Relaxed structures: amorphous Si43La35Ta22 oxynitride with 34% N

A learned potential made each cell by melting and quenching, and set its density. DFT then relaxed only the atoms.

A cell of the glass (La10N17O33Si13Ta7), relaxed in r2SCAN:
80
Lattice="10.4328 0 0 0 10.4328 0 0 0 10.4328" pbc="T T T"
O 5.657 0.755 0.046
O 8.159 10.152 0.122
O 3.736 7.158 0.414
O 2.292 9.785 0.368
N 1.228 1.932 0.468
N 3.786 2.927 0.941
Si 6.887 0.157 0.995
La 5.315 5.049 1.16
O 1.238 6.749 1.226
Si 7.965 2.691 1.585
Si 2.368 2.331 1.698
Si 2.781 7.07 1.719
O 6.144 9.25 1.655
N 9.525 3.417 1.831
Si 2.022 9.878 1.955
N 7.578 1.121 2.237
O 6.766 3.562 2.214
La 9.455 6.56 2.197
O 6.952 6.704 2.166
O 2.766 0.851 2.408
O 3.417 5.835 2.545
N 2.739 8.479 2.735
Si 6.726 8.183 2.789
N 0.542 9.752 2.891
N 1.669 3.131 3.02
O 8.242 8.709 3.172
Si 10.397 3.218 3.287
Si 1.351 8.501 3.843
Ta 9.17 0.057 3.851
La 5.933 1.919 4.014
O 0.61 7.078 4.01
O 10.179 4.625 4.114
N 9.902 1.823 4.151
O 5.198 4.473 4.218
N 5.737 8.052 4.179
La 2.372 5.035 4.418
O 4.279 0.317 4.574
La 1.976 1.231 4.861
Ta 5.688 6.047 5.048
O 7.509 0.557 5.064
Ta 4.199 8.876 5.145
O 7.569 6.239 5.222
N 2.035 9.111 5.306
N 3.792 6.853 5.459
N 9.825 9.707 5.459
O 3.061 2.989 5.899
La 9.674 5.345 6.34
Si 0.713 9.185 6.444
La 7.478 8.594 6.453
O 0.621 3.19 6.673
O 5.095 9.152 6.719
La 9.186 1.526 6.83
N 5.324 5.634 7.033
Si 3.643 6.26 7.083
Si 2.17 3.519 7.196
O 8.006 3.683 7.15
N 2.286 5.216 7.219
O 0.355 7.8 7.195
O 1.115 0.115 7.33
O 8.18 6.412 7.744
O 8.649 9.831 8.039
Ta 6.6 4.599 8.153
O 3.324 7.427 8.171
O 2.551 2.699 8.575
O 3.396 0.462 8.944
O 10.241 1.748 8.899
N 5.435 3.313 8.917
O 6.704 8.167 8.852
La 1.162 6.859 9.242
Si 7.728 6.94 9.256
Ta 1.446 0.625 9.352
La 4.619 8.878 9.474
Si 9.048 9.266 9.539
O 0.056 4.701 9.563
Ta 4.271 2.113 9.717
O 0.214 9.622 9.656
N 6.871 5.58 9.798
N 9.066 7.614 10.054
Ta 10.089 3.066 10.288
O 8.151 2.686 10.369

A cell of the glass (La11N17O32Si13Ta6), relaxed in r2SCAN:
79
Lattice="10.4245 0 0 0 10.4245 0 0 0 10.4245" pbc="T T T"
N 1.51 1.392 0.006
Si 6.806 3.8 0.063
O 1.976 5.081 0.305
O 9.627 7.228 0.263
La 7.096 7.109 0.415
O 4.259 0.916 0.492
O 8.258 4.349 0.59
N 5.72 5.023 0.674
N 9.633 0.528 0.855
O 6.342 2.398 0.865
O 1.552 7.766 1.155
O 3.776 3.323 1.417
Si 0.654 1.372 1.461
Si 4.816 2.106 1.527
La 3.085 9.183 1.617
Si 0.1 7.32 1.663
O 3.863 6.041 2.047
O 0.359 2.851 2.098
N 7.399 9.406 2.052
Si 8.998 10.024 2.225
Si 5.372 5.49 2.35
O 1.588 0.513 2.503
O 9.917 8.633 2.531
La 2.147 4.54 2.734
N 10.376 5.966 2.657
N 6.439 6.758 2.729
O 5.159 1.606 3.013
La 8.954 3.985 3.136
O 5.511 4.337 3.5
Ta 6.427 8.526 3.468
O 4.623 9.25 3.537
O 9.185 0.509 3.575
O 2.288 8.432 4.044
O 3.394 2.779 4.635
Ta 5.321 2.768 4.709
La 1.652 1.124 4.75
La 0.23 7.458 4.779
O 7.439 2.881 4.86
Si 3.655 8.726 4.873
O 0.302 3.063 5.027
O 1.692 5.373 5.015
N 7.187 8.686 5.251
O 9.53 5.269 5.464
N 4.59 7.483 5.524
La 8.198 0.593 5.679
O 5.719 0.922 5.691
Si 0.529 4.483 5.801
O 0.364 9.796 5.952
N 3.324 10.037 6.006
Si 6.022 7.945 6.371
N 5.274 3.711 6.465
Si 4.758 0.163 6.822
La 3.445 5.594 6.797
O 1.759 7.549 6.832
La 7.58 4.675 6.865
O 6.55 6.613 7.116
O 1.004 4.499 7.333
Ta 1.541 9.271 7.419
N 5.481 9.142 7.598
O 1.47 0.971 7.929
N 4.692 1.371 8.082
Si 5.137 3.09 8.066
O 8.562 0.6 8.187
O 9.361 6.553 8.317
N 6.65 3.44 8.836
N 0.174 9.153 8.78
N 3.813 3.835 8.881
Si 4.462 8.433 8.943
O 9.842 2.667 8.975
N 3.104 9.548 8.963
N 4.037 6.769 9.08
Si 9.457 7.952 9.13
Ta 10.219 0.878 9.214
Ta 3.004 1.036 9.254
O 8.004 8.65 9.361
La 0.029 4.753 9.57
La 6.782 0.242 9.738
Ta 3.804 5.185 10.224
O 5.314 8.765 10.321

A cell of the glass (La10N17O33Si13Ta7), relaxed in r2SCAN:
80
Lattice="10.4328 0 0 0 10.4328 0 0 0 10.4328" pbc="T T T"
La 7.702 0.054 0.125
N 9.47 1.719 0.055
O 2.861 8.843 0.205
Si 3.838 3.136 0.331
O 5.465 0.534 0.36
Si 6.473 4.394 0.406
N 0.172 8.736 0.363
N 6.232 6.076 0.454
O 3.244 4.707 0.6
Si 9.56 7.472 0.591
Si 1.529 9.634 0.841
La 4.11 7.036 0.889
O 8.089 8.153 1.021
O 1.015 2.776 1.143
Si 9.906 2.421 1.557
N 3.908 2.217 1.725
O 10.161 6.406 1.704
O 6.565 3.901 1.972
O 9.3 3.883 1.969
Ta 5.068 0.577 2.268
N 1.678 10.102 2.457
N 4.781 9.048 2.551
N 7.01 0.436 2.712
La 2.273 4.11 2.701
Si 9.532 5.3 2.693
N 9.777 1.445 3.025
O 8.056 5.815 3.121
La 6.87 8.102 3.301
Si 6.862 4.647 3.392
Si 1.004 0.842 3.464
O 3.185 6.415 3.535
Si 8.386 0.576 3.701
O 5.73 5.715 3.835
O 9.105 9.434 3.779
N 1.788 2.245 3.995
O 0.044 5.071 3.982
O 4.199 0.781 4.159
La 3.216 8.846 4.33
O 7.443 3.662 4.522
N 4.245 3.499 4.646
Si 3.326 2.091 4.704
O 0.716 7.822 4.693
Ta 4.027 5.489 5.027
Si 10.235 9.159 4.96
N 0.886 0.058 5.086
N 8.134 0.971 5.389
O 6.698 8.852 5.519
La 9.692 2.948 5.594
N 2.134 5.023 5.809
Ta 0.68 6.161 5.805
N 4.52 7.035 6.086
O 2.98 1.602 6.279
La 6.084 2.739 6.295
O 9.398 8.912 6.31
Si 1.648 0.668 6.605
O 9.65 5.238 6.61
Ta 7.536 9.994 6.65
O 4.768 4.682 7.03
O 2.278 9.768 7.311
O 6.072 0.544 7.423
O 8.098 3.414 7.391
Si 5.181 6.26 7.487
O 1.131 6.873 7.49
N 0.553 1.488 7.631
N 6.836 6.247 7.968
La 2.555 4.918 8.286
La 0.211 8.857 8.414
Ta 8.839 4.823 8.497
O 8.22 9.501 8.47
O 4.133 6.524 8.763
O 0.104 4.028 8.956
La 4.107 10.171 9.026
Ta 0.704 2.064 9.517
O 2.813 2.701 9.475
N 9.103 6.679 9.536
Ta 7.082 7.221 9.593
O 5.796 8.612 9.675
O 7.828 4.125 9.968
O 1.553 0.379 10.056
O 5.318 3.497 10.083

A cell of the glass (La10N17O33Si13Ta7), relaxed in r2SCAN:
80
Lattice="10.4328 0 0 0 10.4328 0 0 0 10.4328" pbc="T T T"
N 6.359 0.822 0.151
O 7.52 3.232 0.215
O 9.024 0.993 0.273
La 9.896 4.727 0.276
O 3.498 0.057 0.478
N 4.272 4.048 0.649
O 1.867 5.168 0.577
Si 7.661 1.679 0.849
O 0.534 8.982 0.841
La 1.34 0.925 0.94
O 8.919 7.456 1.387
Si 2.937 4.531 1.622
Ta 6.935 7.585 1.57
N 6.227 5.804 1.732
La 2.852 7.987 1.755
O 5.248 8.805 1.822
Si 10.29 8.137 2.081
O 2.191 3.219 2.347
O 7.533 1.759 2.439
O 10.074 4.085 2.383
O 0.896 7.058 2.624
N 3.621 5.536 2.814
N 0.352 1.551 3.075
Si 5.297 5.242 3.111
O 1.969 9.938 3.051
Si 0.697 3.176 3.194
N 7.15 8.405 3.333
N 9.844 9.265 3.268
Si 0.602 0.045 3.744
N 5.836 3.7 3.743
O 5.259 0.677 3.819
Ta 5.435 9.238 3.977
O 3.874 8.29 4.075
Si 8.448 9.098 4.148
Ta 6.708 2.047 4.172
O 7.98 0.176 4.629
O 5.485 5.963 4.607
O 1.035 3.739 4.71
O 8.469 2.588 5.063
La 2.989 6.239 5.109
La 3.126 2.131 5.374
N 0.458 0.209 5.475
O 8.595 8.222 5.53
Ta 5.694 4.29 5.842
N 6.029 9.119 5.913
Ta 9.241 1.012 6.046
N 5.901 2.314 6.005
La 9.579 4.464 6.162
O 3.613 0.013 6.333
N 3.841 4.319 6.307
O 1.047 6.758 6.419
Si 7.557 8.804 6.668
N 7.195 5.03 6.913
Si 4.702 9.403 6.973
La 1.595 9.32 7.108
N 3.827 7.991 7.245
N 8.322 10.195 7.34
O 1.989 2.21 7.47
N 9.657 2.324 7.451
O 7.451 7.647 7.831
Si 0.987 6.479 8.021
Si 6.929 6.108 8.215
La 6.86 1.765 8.252
O 0.208 5.099 8.285
Si 0.622 1.916 8.353
O 5.272 10.084 8.383
O 2.546 6.23 8.577
Si 3.999 7.105 8.67
O 0.368 7.809 8.678
O 0.657 0.318 8.784
La 3.076 3.904 8.842
O 5.419 3.342 8.866
N 5.309 6.008 8.901
O 7.72 5.637 9.587
La 9.113 9.256 9.626
O 0.892 2.755 9.744
O 3.931 8.047 9.985
Ta 5.922 4.531 10.336
O 6.845 8.5 10.346
Ta 5.168 9.84 10.383

A cell of the glass (La11N17O32Si13Ta6), relaxed in r2SCAN:
79
Lattice="10.4245 0 0 0 10.4245 0 0 0 10.4245" pbc="T T T"
O 0.39 4.394 0.092
O 1.334 9.304 0.235
O 4.527 7.163 0.56
Si 2.521 10.24 0.869
La 0.224 6.922 1.043
O 2.748 3.698 1.12
Si 5.105 8.59 1.126
O 9.225 9.216 1.121
O 6.593 1.262 1.193
N 3.786 9.515 1.671
La 0.235 2.871 1.863
O 1.765 0.684 2.123
La 4.601 2.355 2.272
N 6.142 8.344 2.474
O 8.572 3.334 2.702
O 6.948 5.612 2.687
O 1.055 5.377 2.808
La 7.642 10.325 2.916
O 9.982 0.769 3.425
Si 6.551 7.018 3.434
O 1.045 8.795 3.418
Si 0.999 0.062 3.487
Si 7.471 4.249 3.491
O 5.394 0.559 3.75
O 6.191 3.273 3.776
La 4.151 9.088 4.069
O 0.669 3.338 4.316
O 7.925 7.444 4.338
O 3.583 2.611 4.446
Si 1.006 5.026 4.395
O 5.311 6.863 4.493
O 1.923 0.532 4.749
N 8.215 4.731 4.939
Si 0.906 7.96 4.919
N 0.058 6.418 4.968
O 7.793 0.516 5.248
Si 8.735 6.274 5.282
La 9.156 2.466 5.463
Ta 2.211 2.676 5.673
N 2.09 4.676 5.74
N 2.412 7.861 5.679
O 10.394 9.031 5.721
La 5.627 1.656 5.85
La 4.037 6.062 6.277
O 5.355 9.486 6.492
La 8.374 9.318 6.818
N 0.69 1.781 6.941
N 8.687 6.8 6.899
O 3.303 1.583 6.958
La 1.871 9.844 7.14
O 7.478 2.534 7.243
O 4.827 3.589 7.375
La 0.449 6.122 7.74
N 9.673 4.028 7.807
Si 8.082 3.672 8.253
O 6.792 7.829 8.321
N 7.048 5.025 8.44
Si 7.854 6.554 8.378
Ta 5.309 9.138 8.402
O 10.353 9.157 8.376
N 5.332 0.769 8.539
Ta 0.445 2.688 8.613
N 3.609 8.364 8.635
Si 5.422 4.483 8.67
N 4.406 5.784 8.652
Ta 3.905 2.142 8.852
N 2.222 3.47 8.871
O 8.116 0.133 9.152
O 9.081 6.682 9.474
Si 3.635 6.894 9.631
O 8.069 2.855 9.693
Ta 6.775 1.444 9.793
N 5.295 3.124 9.809
N 2.094 6.22 10.041
Ta 9.888 10.051 10.002
N 0.059 1.422 10.089
O 3.044 0.962 10.194
Si 2.05 4.494 10.313
O 5.862 9.352 10.314

A cell of the glass (La10N17O33Si13Ta7), relaxed in r2SCAN:
80
Lattice="10.4328 0 0 0 10.4328 0 0 0 10.4328" pbc="T T T"
La 9.545 3.454 0.004
N 8.56 6.079 0.15
O 3.469 9.329 0.44
O 3.553 6.198 0.484
O 7.745 0.294 1.096
O 3.226 2.43 1.156
O 10.073 9.377 1.302
O 5.546 8.632 1.44
O 10.057 1.59 1.519
Si 9.241 0.21 1.78
La 1.637 8.39 1.884
La 4.573 0.655 1.97
Ta 8.629 6.225 2.1
N 9.445 4.324 2.32
La 3.692 4.827 2.376
O 7.8 7.91 2.453
O 2.538 0.005 2.714
Si 6.336 8.44 2.852
O 1.676 4.106 3.107
O 7.194 2.587 3.229
N 7.236 5.31 3.24
N 10.22 6.676 3.231
O 2.947 6.989 3.24
O 9.115 0.193 3.448
La 1.269 1.65 3.377
Si 8.205 3.875 3.423
O 6.446 9.928 3.524
O 4.58 2.292 3.751
N 5.547 7.459 3.927
Ta 0.265 4.819 4.156
Si 6.037 2.475 4.43
O 0.919 8.804 4.392
Si 3.92 7.404 4.525
Si 10.271 7.601 4.683
N 9.24 3.746 4.804
Ta 7.973 10.158 4.916
Ta 6.183 5.769 4.96
N 4.198 5.812 5.19
N 8.841 8.306 5.293
O 6.529 1.208 5.37
N 6.15 3.842 5.407
N 3.457 8.789 5.427
O 1.524 3.413 5.574
O 0.42 6.307 5.593
Si 1.877 9.387 5.668
N 1.714 0.657 5.795
O 8.879 0.64 6.225
O 6.825 9.15 6.404
Si 1.436 2.124 6.622
N 7.084 6.322 6.588
Si 7.816 7.83 6.593
La 3.955 4.096 6.7
La 8.21 2.924 6.907
O 1.066 8.697 6.943
La 4.869 10.356 6.872
O 0.08 2.181 7.521
O 2.723 2.396 7.64
O 5.648 2.187 7.823
La 0.913 6.559 8.093
O 8.577 7.769 8.087
O 9.238 5.006 8.167
O 3.155 5.911 8.238
La 10.229 10.331 8.224
O 3.769 9.003 8.541
Ta 7.757 6.027 8.862
O 7.06 4.051 9.017
O 8.385 1.305 9.167
Si 5.773 3.039 9.197
N 5.685 6.628 9.348
N 1.895 0.656 9.427
N 6.294 9.799 9.39
N 4.361 3.927 9.465
Si 4.182 5.669 9.507
Si 2.519 9.547 9.526
O 1.355 8.395 9.613
Ta 2.584 2.567 9.754
N 1.279 3.811 9.887
Si 7.177 0.664 10.042
Ta 5.146 8.454 9.976
O 6.106 1.926 10.393
